Relaxed structures: P6222 NbSi2(0001) on P63/mmc CuS(0001)

4 cells of NbSi2(0001) on 7 of CuS(0001), with [2-1-10] along [5-4-10]; the film is strained by +3.8% and +3.8% in the plane and −1.4% along its normal. The learned potential PET-MAD placed the film on the substrate, for up to three pairs of terminations. DFT then relaxed up to 6 Å on each side of the interface, with the rest of the substrate held and the rest of the film rigid, and the same atoms of each slab alone.

The interface (42 Cu, 24 Nb, 42 S and 48 Si atoms), relaxed in r2SCAN+rVV10:
156
Lattice="-1.8775 9.7557 0 -7.5099 -6.5038 0 0 0 40.32" pbc="T T F"
Cu -7.535 -4.348 6.785
Cu -5.657 -1.096 6.785
Cu -1.903 -1.096 6.785
Cu -7.535 2.156 6.785
Cu -3.78 2.156 6.785
Cu -5.657 5.407 6.785
Cu -1.903 5.407 6.785
S -5.656 -3.265 6.984
S -7.534 -0.014 6.984
S -3.779 -0.014 6.984
S -0.024 -0.013 6.984
S -5.656 3.238 6.984
S -1.901 3.238 6.984
S -3.779 6.49 6.984
S -5.655 -3.251 9.17
S -7.533 0.001 9.17
S -3.778 0.001 9.17
S -0.023 0.001 9.17
S -5.655 3.253 9.17
S -1.9 3.253 9.17
S -3.778 6.505 9.17
Cu -7.534 -2.167 9.857
Cu -3.779 -2.167 9.857
Cu -5.657 1.084 9.857
Cu -1.902 1.084 9.857
Cu -7.534 4.336 9.857
Cu -3.779 4.336 9.857
Cu -1.902 7.588 9.857
Cu -7.51 -4.336 12.165
S -7.51 -2.168 12.165
S -3.755 -2.168 12.165
Cu -5.632 -1.084 12.165
Cu -1.877 -1.084 12.165
S -5.632 1.084 12.165
S -1.877 1.084 12.165
Cu -7.51 2.168 12.165
Cu -3.755 2.168 12.165
S -7.51 4.336 12.165
S -3.755 4.336 12.165
Cu -5.632 5.42 12.165
Cu -1.877 5.42 12.165
S -1.877 7.588 12.165
Cu -7.51 -2.168 14.488
Cu -3.755 -2.168 14.488
Cu -5.632 1.084 14.488
Cu -1.877 1.084 14.488
Cu -7.51 4.336 14.488
Cu -3.755 4.336 14.488
Cu -1.877 7.588 14.488
S -5.632 -3.252 15.184
S -7.51 0 15.184
S -3.755 0 15.184
S 0 0 15.184
S -5.632 3.252 15.184
S -1.877 3.252 15.184
S -3.755 6.504 15.184
S -5.626 -3.252 17.253
S -7.524 -0.01 17.292
S -3.752 -0.012 17.29
S -9.343 3.241 17.287
S -5.614 3.276 17.309
S -1.841 3.252 17.29
S -3.762 6.535 17.293
Cu -7.487 -4.348 17.93
Cu -5.632 -1.076 17.907
Cu -3.726 2.17 17.922
Cu -1.856 -1.036 17.991
Cu -7.464 2.153 18
Cu -5.636 5.45 17.985
Cu -1.913 5.424 17.956
S -7.306 -4.354 20.128
S -5.83 -1.397 20.088
Cu -1.764 1.244 20.085
S -2.113 5.355 20.245
S -5.762 5.697 20.229
S -1.903 -0.985 20.297
S -7.378 2.143 20.309
S -3.808 2.068 20.32
Cu -5.558 0.715 20.491
Cu -1.849 7.611 20.616
Cu -4.128 4.306 20.729
Cu -7.786 -2.28 21.016
Cu -3.861 -1.869 21.199
Cu -7.283 4.325 21.21
Si -3.544 2.455 22.634
Si -5.032 -0.406 22.732
Nb -1.882 0.049 22.757
Nb -6.722 1.792 22.78
Si -0.973 2.787 22.849
Si -5.431 4.239 22.813
Nb -2.561 5.042 22.809
Si -6.919 -5.582 22.916
Nb -5.805 -3.085 22.862
Si -7.437 -0.899 22.933
Si -4.466 7.152 22.972
Si -1.869 7.606 22.97
Nb -4.235 0.976 24.856
Si -6.034 -4.512 24.983
Si -5.238 -1.718 24.95
Si -2.332 -1.222 24.978
Si -6.982 0.407 24.994
Si -1.517 1.521 24.978
Nb -8.971 2.594 25.006
Si -6.238 3.152 24.951
Si -3.22 3.645 24.966
Nb -5.171 5.765 24.968
Si -2.422 6.39 25.023
Nb -8.009 -2.293 25.059
Nb -7.542 -4.748 27.135
Si -6.531 -1.929 27.146
Nb -3.782 -1.496 27.126
Nb -8.458 0.142 27.146
Si -5.65 0.614 27.118
Si -2.836 1.286 27.122
Nb -4.723 3.38 27.111
Si -6.621 5.478 27.148
Si -3.755 6.176 27.145
Si -2.886 8.707 27.148
Si -7.499 2.932 27.151
Si -1.955 3.819 27.158
Nb -5.656 -3.118 29.302
Si -7.469 -0.942 29.3
Si -4.779 -0.415 29.304
Nb -1.901 0.133 29.302
Nb -6.595 1.759 29.302
Si -3.714 2.31 29.3
Si -1.024 2.837 29.304
Si -8.408 3.936 29.3
Si -5.718 4.462 29.304
Nb -2.84 5.011 29.302
Si -4.653 7.188 29.3
Si -1.963 7.714 29.304
Si -6.086 -4.521 31.442
Si -5.226 -1.709 31.443
Si -2.331 -1.269 31.442
Si -7.025 0.357 31.442
Si -1.471 1.543 31.443
Si -6.165 3.169 31.443
Si -3.27 3.609 31.442
Si -2.41 6.421 31.443
Nb -8.005 -2.303 31.462
Nb -4.25 0.949 31.462
Nb -8.944 2.575 31.462
Nb -5.189 5.827 31.462
Nb -7.533 -4.738 33.501
Nb -3.778 -1.486 33.501
Nb -8.472 0.14 33.501
Nb -4.716 3.392 33.501
Si -4.841 -4.179 33.591
Si -6.479 -2.041 33.589
Si -1.086 -0.927 33.591
Si -5.78 0.699 33.591
Si -2.724 1.21 33.589
Si -7.418 2.836 33.589
Si -2.025 3.951 33.591
Si -3.663 6.088 33.589

The strained slab of P6222 NbSi2(0001) alone (24 Nb and 48 Si atoms), relaxed in r2SCAN+rVV10:
72
Lattice="-1.8775 9.7557 0 -7.5099 -6.5038 0 0 0 24" pbc="T T F"
Si -4.803 -0.264 6.536
Si -3.719 2.194 6.536
Si -6.994 -5.44 6.573
Si -3.289 -2.161 6.584
Si -7.483 -1.028 6.553
Si -1.039 2.953 6.554
Si -5.234 4.09 6.586
Si -1.526 7.367 6.573
Nb -5.813 -3.054 6.696
Nb -2.037 0.188 6.7
Nb -6.486 1.741 6.7
Nb -2.708 4.98 6.696
Si -6.04 -4.554 8.729
Si -2.282 -1.305 8.734
Nb -8.955 2.59 8.708
Si -6.24 3.233 8.735
Nb -5.2 5.842 8.704
Si -2.482 6.483 8.727
Nb -8.016 -2.288 8.826
Si -5.26 -1.675 8.762
Si -7.017 0.356 8.762
Nb -4.262 0.964 8.825
Si -1.506 1.571 8.762
Si -3.262 3.603 8.763
Nb -7.541 -4.715 10.916
Si -6.56 -1.947 10.936
Nb -3.786 -1.462 10.918
Nb -8.491 0.139 10.916
Si -5.717 0.624 10.936
Si -2.806 1.303 10.935
Si -7.532 2.926 10.906
Nb -4.736 3.39 10.918
Si -1.962 3.874 10.936
Si -6.622 5.507 10.904
Si -3.777 6.176 10.903
Si -2.867 8.757 10.907
Nb -5.67 -3.102 13.086
Si -7.483 -0.925 13.085
Si -4.792 -0.399 13.088
Nb -1.915 0.15 13.086
Nb -6.608 1.776 13.086
Si -3.728 2.327 13.085
Si -1.037 2.853 13.088
Si -8.421 3.953 13.085
Si -5.731 4.479 13.088
Nb -2.853 5.028 13.086
Si -4.666 7.205 13.085
Si -1.976 7.731 13.088
Si -6.1 -4.504 15.227
Nb -8.019 -2.286 15.247
Si -5.239 -1.692 15.227
Si -2.345 -1.252 15.227
Si -7.038 0.373 15.227
Nb -4.264 0.966 15.247
Si -1.484 1.56 15.227
Nb -8.957 2.592 15.247
Si -6.178 3.186 15.227
Si -3.283 3.625 15.227
Nb -5.202 5.844 15.247
Si -2.423 6.438 15.227
Nb -7.546 -4.721 17.286
Nb -3.791 -1.469 17.286
Nb -8.485 0.157 17.286
Nb -4.73 3.409 17.286
Si -4.854 -4.162 17.376
Si -6.493 -2.025 17.373
Si -1.099 -0.91 17.376
Si -5.793 0.716 17.376
Si -2.738 1.227 17.373
Si -7.432 2.853 17.373
Si -2.038 3.968 17.376
Si -3.677 6.105 17.373

The interface (42 Cu, 24 Nb, 42 S and 48 Si atoms), relaxed in r2SCAN+rVV10:
156
Lattice="-1.8775 9.7557 0 -7.5099 -6.5038 0 0 0 40.32" pbc="T T F"
Cu -7.516 -4.341 6.689
S -7.516 -2.173 6.704
S -3.761 -2.173 6.704
Cu -5.638 -1.089 6.689
Cu -1.883 -1.089 6.689
S -5.638 1.079 6.704
S -1.883 1.079 6.704
Cu -7.516 2.163 6.689
Cu -3.761 2.163 6.689
S -7.516 4.331 6.704
S -3.761 4.331 6.704
Cu -5.638 5.415 6.689
Cu -1.883 5.415 6.689
S -1.883 7.582 6.704
Cu -7.507 -2.171 8.979
Cu -3.752 -2.171 8.979
Cu -5.629 1.081 8.979
Cu -1.874 1.081 8.979
Cu -7.507 4.333 8.979
Cu -3.752 4.333 8.979
Cu -1.874 7.585 8.979
S -5.631 -3.256 9.72
S -7.508 -0.004 9.72
S -3.753 -0.004 9.72
S -9.386 3.248 9.72
S -5.631 3.248 9.72
S -1.876 3.248 9.72
S -3.753 6.5 9.72
S -5.632 -3.252 11.817
S -7.51 0 11.817
S -3.755 0 11.817
S 0 0 11.817
S -5.632 3.252 11.817
S -1.877 3.252 11.817
S -3.755 6.504 11.817
Cu -7.51 -4.336 12.512
Cu -5.632 -1.084 12.512
Cu -1.877 -1.084 12.512
Cu -7.51 2.168 12.512
Cu -3.755 2.168 12.512
Cu -5.632 5.42 12.512
Cu -1.877 5.42 12.512
S -7.51 -4.336 14.835
Cu -7.51 -2.168 14.835
Cu -3.755 -2.168 14.835
S -5.632 -1.084 14.835
S -1.877 -1.084 14.835
Cu -5.632 1.084 14.835
Cu -1.877 1.084 14.835
S -7.51 2.168 14.835
S -3.755 2.168 14.835
Cu -7.51 4.336 14.835
Cu -3.755 4.336 14.835
S -5.632 5.42 14.835
S -1.877 5.42 14.835
Cu -1.877 7.588 14.835
Cu -7.497 -4.299 17.176
Cu -1.869 -1.159 17.189
Cu -5.578 -1.025 17.17
Cu -7.405 2.144 17.166
Cu -3.817 2.184 17.24
Cu -5.575 5.288 17.204
Cu -1.891 5.419 17.231
S -9.339 3.221 17.683
S -3.777 6.47 17.695
S -5.579 -3.212 17.785
S -7.486 0 17.884
S -3.678 -0.003 17.917
S -1.89 3.223 17.877
S -5.648 3.216 17.952
S -9.18 3.35 19.771
S -5.497 -3.002 19.883
S -7.575 -0.071 20.005
S -3.677 0.006 20.019
S -1.78 3.098 20.019
S -3.429 6.581 20.534
Cu -5.812 -5.013 20.731
Cu -1.669 0.855 20.675
Cu -7.448 -2.268 20.848
Cu -3.672 -2.122 20.998
S -5.742 3.419 20.994
Cu -1.669 8.01 21.096
Cu -2.949 4.471 21.337
Cu -6.419 1.244 21.381
Si -7.069 -4.143 22.749
Si -0.743 -0.218 22.832
Si -4.616 4.196 22.943
Si -1.131 4.398 22.928
Nb -3.54 6.778 22.922
Si -4.346 -3.511 22.977
Nb -5.983 -1.343 22.971
Si -3.257 -0.824 22.98
Si -8.072 0.87 23.049
Si -4.853 1.067 23.048
Nb -2.383 1.937 23.025
Nb -7.209 3.517 23.017
Nb -7.621 -5.418 25.076
Si -6.585 -2.769 25.06
Nb -8.511 -0.566 25.095
Si -5.788 0.059 25.12
Si -2.815 0.499 25.138
Si -7.524 2.091 25.13
Nb -4.785 2.72 25.103
Si -2.045 3.343 25.099
Si -6.772 4.953 25.129
Si -3.75 5.364 25.103
Si -2.979 8.195 25.084
Nb -3.845 -2.168 25.172
Si -6.176 -5.081 27.262
Nb -8.061 -2.966 27.252
Si -5.302 -2.525 27.281
Si -2.381 -1.808 27.282
Si -7.097 -0.199 27.277
Nb -4.309 0.265 27.274
Si -1.518 0.748 27.272
Nb -9.006 1.9 27.255
Si -6.207 2.373 27.276
Si -3.341 3.053 27.266
Nb -5.256 5.143 27.257
Si -2.464 5.624 27.268
Si -7.065 -4.055 29.433
Si -4.374 -3.529 29.436
Nb -6.19 -1.354 29.434
Si -3.31 -0.803 29.433
Si -0.619 -0.277 29.436
Si -8.003 0.823 29.433
Si -5.313 1.349 29.436
Nb -2.435 1.898 29.434
Nb -7.129 3.524 29.434
Si -4.248 4.075 29.433
Si -1.558 4.601 29.436
Nb -3.374 6.776 29.434
Nb -7.6 -5.416 31.595
Si -6.62 -2.757 31.575
Nb -3.846 -2.164 31.595
Nb -8.539 -0.538 31.595
Si -5.76 0.056 31.575
Si -2.865 0.495 31.575
Si -7.559 2.121 31.575
Nb -4.784 2.714 31.595
Si -2.005 3.308 31.575
Si -6.699 4.934 31.575
Si -3.804 5.373 31.575
Si -2.944 8.185 31.575
Nb -8.067 -2.973 33.633
Nb -4.312 0.279 33.633
Nb -9.006 1.904 33.633
Nb -5.251 5.156 33.633
Si -6.075 -5.155 33.721
Si -5.375 -2.414 33.723
Si -2.32 -1.903 33.721
Si -7.014 -0.277 33.721
Si -1.62 0.838 33.723
Si -6.314 2.464 33.723
Si -3.259 2.975 33.721
Si -2.559 5.715 33.723
